Relaxed structures from a DFT study of interstitial F at the Frank partial of interstitial type in Si (Fd-3m)

They can include metastable forms and reference structures, such as a clean host or a free molecule. Learned potentials proposed many of the starting structures, and made any amorphous part.

The defect in the dipole's cell (FSi624, charge +1), relaxed in r2SCAN:
625
Lattice="20.0514 -20.3168 -0.0005 20.2121 20.3168 -0.0013 0 0 15.3992" pbc="T T T"
Si 25.357 -12.392 0.021
Si 18.645 -9.761 0.019
Si 14.114 -9.167 0.004
Si 20.895 -9.012 0.039
Si 14.131 -6.775 0.042
Si 27.836 2.939 0.015
Si 25.554 6.792 0.034
Si 18.796 9.019 0.038
Si 25.576 9.184 0
Si 21.043 9.771 0.015
Si 14.339 12.396 0.024
Si 25.371 -10.048 0.058
Si 27.656 -9.52 0.103
Si 27.652 -7.137 0.117
Si 20.917 -6.66 0.077
Si 29.917 -6.563 0.136
Si 23.197 -5.973 0.097
Si 16.365 -5.901 0.066
Si 23.235 -3.596 0.135
Si 16.378 -3.521 0.116
Si 25.525 -2.89 0.15
Si 11.797 -2.814 0.12
Si 18.655 -2.74 0.126
Si 21.024 2.751 0.12
Si 23.299 3.538 0.104
Si 16.445 3.603 0.137
Si 23.32 5.918 0.059
Si 16.49 5.979 0.098
Si 9.775 6.562 0.132
Si 18.768 6.669 0.075
Si 12.039 7.141 0.119
Si 12.037 9.523 0.104
Si 14.321 10.053 0.06
Si 29.953 -4.162 0.169
Si 25.413 -0.465 0.204
Si 18.703 -0.368 0.189
Si 20.977 0.379 0.184
Si 14.16 2.893 0.166
Si 9.756 4.165 0.176
Si 14.171 0.471 0.278
Si 11.912 -0.297 0.425
Si 8.304 -1.34 1.474
F 28.36 0.079 1.509
Si 31.351 1.312 1.514
Si 6.017 -1.137 1.6
Si 33.652 1.132 1.626
Si 35.867 -1.953 1.741
Si 33.757 -1.128 1.656
Si 5.956 1.125 1.658
Si 3.847 1.956 1.742
Si 37.816 1.978 1.741
Si 22.096 18.348 1.736
Si 19.751 -19.148 1.756
Si 17.561 -15.997 1.84
Si 6.387 -4.769 1.841
Si 8.504 -3.636 1.84
Si 31.165 3.624 1.837
Si 33.291 4.769 1.838
Si 22.134 16.007 1.836
Si 19.95 19.158 1.755
Si 24.118 -16.061 1.871
Si 19.756 -15.204 1.858
Si 26.441 -13.251 1.945
Si 13.071 -13.218 1.867
Si 19.753 -12.873 1.899
Si 15.257 -12.239 1.889
Si 21.988 -12.144 1.92
Si 15.268 -9.88 1.926
Si 10.808 -9.577 1.891
Si 17.497 -9.022 1.947
Si 10.854 -7.198 1.887
Si 33.337 -4.741 1.909
Si 35.632 -4.251 1.875
Si 6.361 4.74 1.899
Si 28.841 7.208 1.884
Si 22.191 9.032 1.943
Si 28.886 9.589 1.888
Si 24.419 9.89 1.921
Si 17.707 12.152 1.921
Si 24.43 12.247 1.886
Si 19.94 12.883 1.898
Si 26.613 13.222 1.865
Si 19.94 15.214 1.857
Si 28.738 -10.44 2.031
Si 22.009 -9.808 1.961
Si 24.285 -9.181 1.985
Si 31.004 -7.497 2.046
Si 24.306 -6.816 2.02
Si 17.514 -6.66 1.987
Si 26.588 -6.197 2.044
Si 12.975 -6.034 1.971
Si 19.777 -5.884 2.006
Si 12.964 -3.597 2.034
Si 19.808 -3.52 2.046
Si 15.224 -2.738 2.048
Si 24.458 2.758 2.034
Si 19.875 3.53 2.043
Si 26.722 3.598 2.017
Si 19.91 5.893 2.002
Si 26.72 6.044 1.96
Si 13.105 6.206 2.047
Si 22.171 6.671 1.982
Si 15.384 6.825 2.02
Si 8.692 7.497 2.042
Si 15.408 9.188 1.986
Si 17.683 9.817 1.96
Si 10.954 10.441 2.032
Si 13.256 13.252 1.95
Si 26.618 -3.783 2.084
Si 22.098 -2.789 2.064
Si 22.127 -0.413 2.115
Si 17.564 0.421 2.12
Si 17.588 2.797 2.063
Si 10.789 3.156 2.136
Si 13.067 3.799 2.081
Si 28.925 -3.229 2.171
Si 15.299 -0.343 2.175
Si 24.396 0.366 2.166
Si 10.876 0.719 2.424
Si 28.996 -0.919 2.906
Si 8.827 -0.069 3.337
Si 5.04 -1.928 3.547
Si 31.009 0.07 3.46
Si 32.638 -1.614 3.617
Si 7.155 1.595 3.578
Si 34.651 1.932 3.563
Si 20.762 -18.343 3.685
Si 2.887 -1.158 3.651
Si 36.852 -1.146 3.672
Si 2.848 1.154 3.667
Si 36.809 1.167 3.653
Si 18.938 18.353 3.683
Si 20.832 -16.001 3.778
Si 23.048 -15.263 3.799
Si 16.462 -15.232 3.768
Si 16.427 -12.91 3.81
Si 23.077 -12.949 3.842
Si 18.641 -12.102 3.827
Si 11.953 -10.236 3.817
Si 9.706 -6.543 3.802
Si 5.184 -4.217 3.756
Si 9.727 -4.153 3.788
Si 32.264 -3.885 3.838
Si 7.443 3.881 3.82
Si 29.967 4.161 3.792
Si 34.503 4.224 3.753
Si 29.986 6.555 3.803
Si 32.121 7.715 3.798
Si 25.578 9.179 3.846
Si 27.738 10.247 3.813
Si 21.051 12.111 3.825
Si 27.784 12.611 3.794
Si 23.262 12.92 3.806
Si 16.617 12.955 3.844
Si 23.228 15.242 3.767
Si 16.65 15.268 3.803
Si 18.865 16.011 3.777
Si 25.356 -12.393 3.871
Si 25.371 -10.049 3.908
Si 18.646 -9.761 3.868
Si 14.114 -9.168 3.854
Si 20.895 -9.012 3.889
Si 14.131 -6.775 3.892
Si 20.918 -6.661 3.928
Si 23.198 -5.974 3.949
Si 16.365 -5.902 3.916
Si 23.323 5.914 3.908
Si 16.49 5.979 3.947
Si 18.768 6.669 3.924
Si 25.559 6.784 3.881
Si 18.796 9.019 3.887
Si 21.043 9.771 3.865
Si 14.321 10.052 3.91
Si 14.34 12.394 3.875
Si 27.655 -9.52 3.952
Si 27.653 -7.137 3.97
Si 29.925 -6.585 3.999
Si 23.237 -3.598 3.988
Si 16.378 -3.521 3.966
Si 25.525 -2.892 4.022
Si 11.797 -2.814 3.969
Si 18.656 -2.74 3.975
Si 18.707 -0.368 4.034
Si 20.983 0.378 4.032
Si 21.029 2.75 3.969
Si 27.902 2.824 3.965
Si 14.16 2.893 4.015
Si 23.306 3.534 3.958
Si 16.445 3.603 3.986
Si 9.755 4.164 4.026
Si 9.774 6.561 3.981
Si 12.038 7.141 3.968
Si 12.037 9.523 3.954
Si 29.957 -4.197 4.072
Si 25.513 -0.475 4.126
Si 14.171 0.471 4.127
Si 11.911 -0.297 4.274
Si 27.754 0.312 4.427
Si 8.303 -1.34 5.324
Si 6.016 -1.137 5.45
Si 31.454 1.367 5.404
Si 5.955 1.125 5.508
Si 33.732 1.142 5.495
Si 19.75 -19.147 5.605
Si 35.893 -1.957 5.615
Si 33.795 -1.12 5.555
Si 3.845 1.956 5.593
Si 37.814 1.978 5.59
Si 22.094 18.35 5.585
Si 19.947 19.158 5.606
Si 24.117 -16.061 5.721
Si 17.559 -15.997 5.689
Si 19.754 -15.205 5.706
Si 13.082 -13.207 5.72
Si 19.752 -12.874 5.749
Si 15.265 -12.232 5.74
Si 10.807 -9.577 5.74
Si 10.854 -7.198 5.737
Si 6.387 -4.769 5.69
Si 35.638 -4.253 5.729
Si 8.504 -3.636 5.689
Si 31.197 3.662 5.696
Si 6.361 4.739 5.749
Si 33.315 4.784 5.694
Si 28.836 7.21 5.735
Si 28.885 9.59 5.738
Si 24.43 12.246 5.733
Si 19.94 12.883 5.746
Si 26.613 13.222 5.714
Si 19.94 15.214 5.706
Si 22.133 16.009 5.685
Si 26.44 -13.252 5.795
Si 21.987 -12.146 5.77
Si 15.271 -9.875 5.776
Si 22.007 -9.81 5.811
Si 24.283 -9.184 5.835
Si 17.5 -9.02 5.797
Si 17.515 -6.659 5.837
Si 12.975 -6.034 5.82
Si 33.344 -4.743 5.763
Si 26.715 6.048 5.811
Si 22.172 6.67 5.829
Si 22.192 9.032 5.791
Si 15.408 9.188 5.836
Si 17.682 9.817 5.809
Si 24.42 9.888 5.767
Si 17.707 12.152 5.771
Si 13.259 13.249 5.803
Si 28.739 -10.44 5.881
Si 31.009 -7.507 5.906
Si 24.304 -6.821 5.871
Si 26.585 -6.205 5.898
Si 19.777 -5.884 5.856
Si 26.621 -3.798 5.938
Si 12.964 -3.597 5.883
Si 19.807 -3.521 5.896
Si 22.095 -2.789 5.915
Si 15.224 -2.739 5.897
Si 24.461 2.75 5.888
Si 17.589 2.797 5.912
Si 19.876 3.53 5.89
Si 26.72 3.609 5.874
Si 13.066 3.799 5.93
Si 19.91 5.893 5.851
Si 13.104 6.206 5.896
Si 15.383 6.825 5.869
Si 8.692 7.497 5.891
Si 10.956 10.434 5.887
Si 28.901 -3.166 6.015
Si 22.116 -0.413 5.967
Si 15.3 -0.343 6.023
Si 17.566 0.421 5.967
Si 24.38 0.355 6.017
Si 10.788 3.156 5.985
Si 10.874 0.719 6.273
Si 28.832 -0.73 6.358
Si 8.826 -0.069 7.186
Si 30.886 0.072 7.228
Si 5.039 -1.927 7.396
Si 32.556 -1.597 7.448
Si 7.153 1.595 7.428
Si 34.687 1.943 7.436
Si 20.76 -18.343 7.536
Si 2.885 -1.159 7.502
Si 36.873 -1.145 7.538
Si 2.846 1.154 7.517
Si 36.835 1.168 7.519
Si 18.954 18.351 7.544
Si 20.831 -16.001 7.627
Si 23.047 -15.263 7.648
Si 16.471 -15.227 7.622
Si 5.184 -4.216 7.605
Si 9.727 -4.152 7.637
Si 29.965 4.169 7.639
Si 34.517 4.232 7.612
Si 32.122 7.718 7.646
Si 27.783 12.613 7.643
Si 23.228 15.243 7.614
Si 18.868 16.009 7.63
Si 16.432 -12.906 7.661
Si 23.077 -12.95 7.692
Si 25.356 -12.393 7.721
Si 18.644 -12.099 7.678
Si 11.953 -10.234 7.667
Si 18.647 -9.759 7.718
Si 14.114 -9.167 7.703
Si 20.896 -9.011 7.739
Si 14.131 -6.775 7.741
Si 9.706 -6.543 7.651
Si 32.257 -3.881 7.681
Si 7.443 3.881 7.67
Si 29.985 6.559 7.651
Si 25.554 6.792 7.73
Si 18.795 9.02 7.736
Si 25.576 9.184 7.695
Si 21.042 9.772 7.712
Si 27.737 10.249 7.662
Si 21.05 12.112 7.674
Si 14.341 12.394 7.728
Si 23.261 12.923 7.653
Si 16.62 12.953 7.696
Si 16.653 15.266 7.656
Si 25.371 -10.05 7.758
Si 27.655 -9.522 7.803
Si 27.654 -7.14 7.82
Si 20.918 -6.66 7.777
Si 29.92 -6.566 7.841
Si 23.197 -5.972 7.798
Si 16.365 -5.901 7.766
Si 23.237 -3.596 7.837
Si 16.377 -3.521 7.815
Si 11.797 -2.814 7.818
Si 18.654 -2.74 7.824
Si 21.026 2.75 7.819
Si 27.894 2.83 7.81
Si 23.303 3.534 7.805
Si 16.443 3.603 7.833
Si 23.321 5.915 7.757
Si 16.489 5.979 7.796
Si 9.774 6.561 7.831
Si 18.766 6.67 7.772
Si 12.039 7.138 7.82
Si 12.039 9.519 7.807
Si 14.322 10.051 7.761
Si 29.946 -4.17 7.896
Si 25.523 -2.886 7.866
Si 18.701 -0.368 7.885
Si 20.975 0.379 7.881
Si 14.159 2.893 7.863
Si 9.755 4.164 7.876
Si 25.513 -0.464 7.97
Si 14.169 0.471 7.974
Si 11.91 -0.297 8.122
Si 27.768 0.313 8.159
Si 8.304 -1.339 9.173
Si 31.4 1.352 9.203
Si 6.017 -1.137 9.299
Si 33.687 1.142 9.322
Si 33.749 -1.119 9.377
Si 5.953 1.125 9.358
Si 3.844 1.955 9.444
Si 22.101 18.347 9.44
Si 19.76 -19.148 9.464
Si 17.565 -15.995 9.542
Si 6.387 -4.768 9.539
Si 8.505 -3.635 9.539
Si 35.858 -1.951 9.453
Si 37.828 1.98 9.453
Si 31.191 3.651 9.538
Si 33.31 4.783 9.543
Si 22.136 16.006 9.537
Si 19.957 19.158 9.464
Si 24.117 -16.062 9.571
Si 19.759 -15.203 9.558
Si 26.44 -13.252 9.645
Si 13.081 -13.208 9.568
Si 19.754 -12.872 9.599
Si 15.264 -12.233 9.589
Si 21.988 -12.145 9.62
Si 15.271 -9.876 9.625
Si 10.807 -9.575 9.59
Si 17.499 -9.02 9.646
Si 10.854 -7.196 9.586
Si 33.337 -4.738 9.608
Si 35.632 -4.25 9.577
Si 6.361 4.739 9.598
Si 28.835 7.216 9.583
Si 22.189 9.036 9.639
Si 28.884 9.594 9.587
Si 24.414 9.899 9.612
Si 17.709 12.15 9.623
Si 24.428 12.253 9.58
Si 19.942 12.882 9.598
Si 26.613 13.224 9.563
Si 19.942 15.212 9.558
Si 28.739 -10.442 9.731
Si 22.008 -9.81 9.661
Si 24.284 -9.183 9.685
Si 31.003 -7.499 9.748
Si 24.304 -6.82 9.719
Si 17.514 -6.659 9.687
Si 26.585 -6.203 9.746
Si 12.975 -6.034 9.669
Si 19.776 -5.884 9.705
Si 12.963 -3.597 9.733
Si 19.805 -3.521 9.745
Si 15.223 -2.739 9.747
Si 24.457 2.754 9.735
Si 19.868 3.532 9.736
Si 26.714 3.622 9.712
Si 19.906 5.895 9.699
Si 26.711 6.059 9.658
Si 13.105 6.205 9.747
Si 22.165 6.675 9.675
Si 15.384 6.824 9.719
Si 8.692 7.496 9.741
Si 15.409 9.187 9.686
Si 17.684 9.816 9.66
Si 10.954 10.439 9.734
Si 13.254 13.254 9.651
Si 26.621 -3.795 9.779
Si 28.899 -3.151 9.843
Si 22.091 -2.788 9.761
Si 22.111 -0.412 9.813
Si 17.556 0.421 9.814
Si 17.583 2.797 9.76
Si 10.789 3.156 9.835
Si 13.067 3.798 9.781
Si 15.294 -0.343 9.871
Si 24.374 0.357 9.857
Si 28.825 -0.707 10.123
Si 10.877 0.718 10.123
Si 8.828 -0.069 11.036
Si 30.868 0.077 11.059
Si 5.045 -1.928 11.248
Si 32.541 -1.591 11.291
Si 7.155 1.595 11.277
Si 34.655 1.936 11.269
Si 20.764 -18.343 11.393
Si 2.893 -1.159 11.354
Si 36.85 -1.145 11.377
Si 2.85 1.154 11.372
Si 36.81 1.168 11.361
Si 18.937 18.352 11.388
Si 20.832 -16.001 11.479
Si 23.049 -15.263 11.499
Si 16.469 -15.229 11.471
Si 16.43 -12.908 11.51
Si 23.077 -12.949 11.543
Si 18.643 -12.1 11.528
Si 11.953 -10.232 11.516
Si 9.706 -6.541 11.501
Si 5.185 -4.218 11.457
Si 9.727 -4.151 11.487
Si 32.25 -3.877 11.527
Si 7.443 3.881 11.52
Si 29.966 4.174 11.48
Si 34.514 4.228 11.457
Si 29.987 6.564 11.497
Si 32.122 7.721 11.494
Si 25.569 9.2 11.538
Si 27.737 10.253 11.511
Si 21.052 12.111 11.526
Si 27.783 12.616 11.492
Si 23.264 12.919 11.506
Si 16.618 12.955 11.544
Si 23.229 15.24 11.468
Si 16.651 15.268 11.502
Si 18.866 16.01 11.478
Si 25.356 -12.393 11.571
Si 25.37 -10.05 11.608
Si 18.646 -9.76 11.568
Si 14.114 -9.166 11.553
Si 20.895 -9.011 11.588
Si 14.13 -6.775 11.591
Si 20.917 -6.661 11.626
Si 23.196 -5.972 11.646
Si 16.364 -5.902 11.615
Si 27.886 2.854 11.643
Si 23.286 3.544 11.641
Si 23.313 5.923 11.602
Si 16.49 5.978 11.647
Si 18.768 6.669 11.624
Si 25.54 6.816 11.564
Si 18.796 9.019 11.587
Si 21.043 9.771 11.564
Si 14.321 10.052 11.609
Si 14.339 12.395 11.574
Si 27.655 -9.522 11.652
Si 27.652 -7.141 11.666
Si 29.917 -6.564 11.685
Si 29.938 -4.167 11.727
Si 23.235 -3.596 11.682
Si 16.375 -3.522 11.665
Si 25.52 -2.885 11.706
Si 11.797 -2.814 11.669
Si 18.652 -2.741 11.673
Si 18.689 -0.369 11.73
Si 20.955 0.381 11.718
Si 21.015 2.753 11.663
Si 14.16 2.892 11.715
Si 16.445 3.603 11.685
Si 9.755 4.164 11.726
Si 9.774 6.561 11.681
Si 12.039 7.141 11.669
Si 12.037 9.522 11.655
Si 25.506 -0.461 11.803
Si 14.171 0.471 11.827
Si 27.763 0.335 11.929
Si 11.911 -0.296 11.974
Si 8.307 -1.34 13.024
Si 31.384 1.346 13.05
Si 6.02 -1.137 13.151
Si 33.739 -1.119 13.221
Si 5.958 1.124 13.209
Si 33.674 1.143 13.17
Si 19.745 -19.148 13.311
Si 35.85 -1.949 13.301
Si 3.85 1.956 13.294
Si 37.807 1.978 13.298
Si 22.097 18.348 13.285
Si 19.952 19.158 13.305
Si 24.119 -16.061 13.421
Si 17.56 -15.997 13.391
Si 19.755 -15.205 13.408
Si 13.08 -13.209 13.416
Si 19.752 -12.874 13.449
Si 15.263 -12.233 13.439
Si 10.807 -9.574 13.439
Si 10.854 -7.195 13.436
Si 6.388 -4.769 13.391
Si 33.339 -4.74 13.449
Si 35.632 -4.249 13.423
Si 8.505 -3.636 13.389
Si 31.193 3.649 13.377
Si 6.362 4.74 13.449
Si 33.31 4.781 13.389
Si 28.836 7.221 13.428
Si 28.884 9.597 13.435
Si 24.431 12.247 13.436
Si 19.941 12.882 13.447
Si 26.614 13.222 13.415
Si 19.94 15.213 13.407
Si 22.134 16.007 13.387
Si 26.441 -13.251 13.495
Si 21.986 -12.146 13.47
Si 15.27 -9.876 13.475
Si 22.006 -9.811 13.51
Si 24.282 -9.185 13.534
Si 17.498 -9.021 13.496
Si 17.514 -6.659 13.537
Si 12.975 -6.033 13.52
Si 26.67 3.683 13.506
Si 26.694 6.097 13.486
Si 22.169 6.673 13.53
Si 22.191 9.034 13.492
Si 15.409 9.188 13.536
Si 17.683 9.817 13.51
Si 24.419 9.89 13.47
Si 17.708 12.151 13.471
Si 13.254 13.253 13.498
Si 28.739 -10.44 13.58
Si 31.002 -7.495 13.594
Si 24.301 -6.822 13.568
Si 26.581 -6.209 13.593
Si 19.776 -5.885 13.555
Si 26.61 -3.803 13.619
Si 12.964 -3.596 13.584
Si 19.804 -3.522 13.595
Si 22.091 -2.789 13.609
Si 15.224 -2.738 13.598
Si 22.078 -0.412 13.646
Si 17.587 2.797 13.613
Si 24.433 2.769 13.569
Si 19.872 3.531 13.59
Si 13.067 3.799 13.631
Si 19.909 5.894 13.552
Si 13.105 6.206 13.597
Si 15.384 6.825 13.57
Si 8.693 7.497 13.591
Si 10.954 10.442 13.583
Si 28.886 -3.167 13.678
Si 15.299 -0.343 13.725
Si 17.564 0.421 13.67
Si 24.322 0.369 13.659
Si 10.789 3.156 13.685
Si 28.834 -0.717 13.882
Si 10.877 0.719 13.974
Si 8.83 -0.07 14.887
Si 30.848 0.062 14.908
Si 5.042 -1.928 15.097
Si 32.534 -1.598 15.137
Si 7.157 1.595 15.128
Si 34.638 1.933 15.124
Si 20.763 -18.343 15.236
Si 2.888 -1.159 15.201
Si 36.859 -1.145 15.218
Si 2.849 1.154 15.217
Si 36.799 1.167 15.213
Si 18.943 18.352 15.233
Si 20.832 -16.001 15.328
Si 23.048 -15.262 15.349
Si 16.464 -15.232 15.321
Si 5.184 -4.217 15.306
Si 9.727 -4.152 15.338
Si 29.972 4.176 15.316
Si 34.506 4.225 15.309
Si 29.986 6.564 15.344
Si 32.122 7.72 15.342
Si 27.784 12.612 15.345
Si 23.228 15.241 15.317
Si 18.864 16.01 15.327
Si 16.427 -12.91 15.361
Si 23.077 -12.949 15.392
Si 18.64 -12.102 15.378
Si 11.953 -10.232 15.365
Si 9.706 -6.543 15.352
Si 32.263 -3.885 15.375
Si 27.548 0.495 15.374
Si 7.444 3.881 15.37
Si 27.738 10.248 15.364
Si 21.051 12.111 15.376
Si 23.263 12.92 15.357
Si 16.617 12.955 15.393
Si 16.648 15.268 15.351
